Relaxed structures: Al0.875Ga0.125As/Al0.1875Ga0.8125As on GaAs(001)

Each layer is strained to the substrate's lattice, and an alloy is one quasirandom cell.

A superlattice of the two layers (Al25As48Ga23), relaxed in r2SCAN:
96
Lattice="7.9917 0 0 0 7.9917 0 0 0 33.9992" pbc="T T T"
Al 0 0 0.714
Al 3.996 0 0.719
Al 0 3.996 0.711
Ga 3.996 3.996 0.714
As 1.997 0 2.134
As 5.995 0 2.133
As 1.995 3.996 2.135
As 5.997 3.996 2.135
Al 1.999 1.998 3.552
Al 5.992 1.998 3.552
Al 1.999 5.994 3.551
Al 5.992 5.994 3.551
As 3.997 1.998 4.972
As 7.991 1.999 4.971
As 0 5.993 4.969
As 3.996 5.994 4.97
Al 0 3.997 6.389
Al 3.995 3.997 6.39
Al 0.001 7.99 6.39
Al 3.995 7.99 6.39
As 1.999 0 7.809
As 5.993 0.004 7.807
As 1.998 3.995 7.807
As 5.994 3.993 7.806
Al 1.997 1.999 9.227
Al 5.995 2 9.23
Al 1.996 5.992 9.223
Ga 5.993 5.993 9.227
As 0 1.998 10.646
As 3.995 1.994 10.644
As 0.003 5.994 10.647
As 3.992 5.998 10.645
Al 3.998 0.001 12.067
Al 7.99 0.001 12.064
Ga 3.997 3.996 12.061
Al 7.99 3.995 12.061
As 5.995 0 13.484
As 1.996 3.997 13.482
As 5.995 3.996 13.483
As 1.998 7.991 13.482
Al 1.999 1.999 14.899
Al 5.993 1.999 14.9
Al 1.999 5.993 14.9
Al 5.993 5.993 14.9
As 0 1.997 16.314
As 3.995 1.997 16.314
As 0 5.995 16.314
As 3.996 5.994 16.315
Al 0 0 17.732
Ga 3.996 0 17.737
Ga 0 3.996 17.732
Ga 3.996 3.996 17.734
As 1.996 0 19.147
As 5.996 0 19.147
As 1.999 3.996 19.148
As 5.993 3.996 19.148
Ga 2 1.998 20.562
Ga 5.992 1.998 20.562
Ga 2 5.994 20.562
Ga 5.992 5.994 20.562
As 0 1.998 21.979
As 3.996 1.999 21.98
As 0 5.994 21.979
As 3.996 5.993 21.98
Al 0 0 23.388
Ga 3.996 0 23.396
Al 0 3.996 23.388
Ga 3.996 3.996 23.396
As 1.995 0 24.806
As 5.996 0 24.806
As 1.996 3.996 24.805
As 5.996 3.996 24.805
Ga 2.001 1.999 26.222
Ga 5.991 1.999 26.222
Ga 2.001 5.992 26.222
Ga 5.991 5.992 26.222
As 0 1.995 27.637
As 3.996 1.998 27.639
As 0 5.996 27.637
As 3.996 5.994 27.639
Ga 0 3.996 29.047
Al 0 0 29.052
Ga 3.996 0 29.055
Ga 3.996 3.996 29.051
As 1.997 0 30.466
As 5.995 0 30.466
As 1.998 3.996 30.464
As 5.994 3.996 30.464
Ga 1.999 2 31.881
Ga 5.992 2 31.881
Ga 1.999 5.992 31.881
Ga 5.993 5.992 31.881
As 0 1.998 33.3
As 3.996 1.996 33.3
As 0 5.994 33.3
As 3.996 5.996 33.3
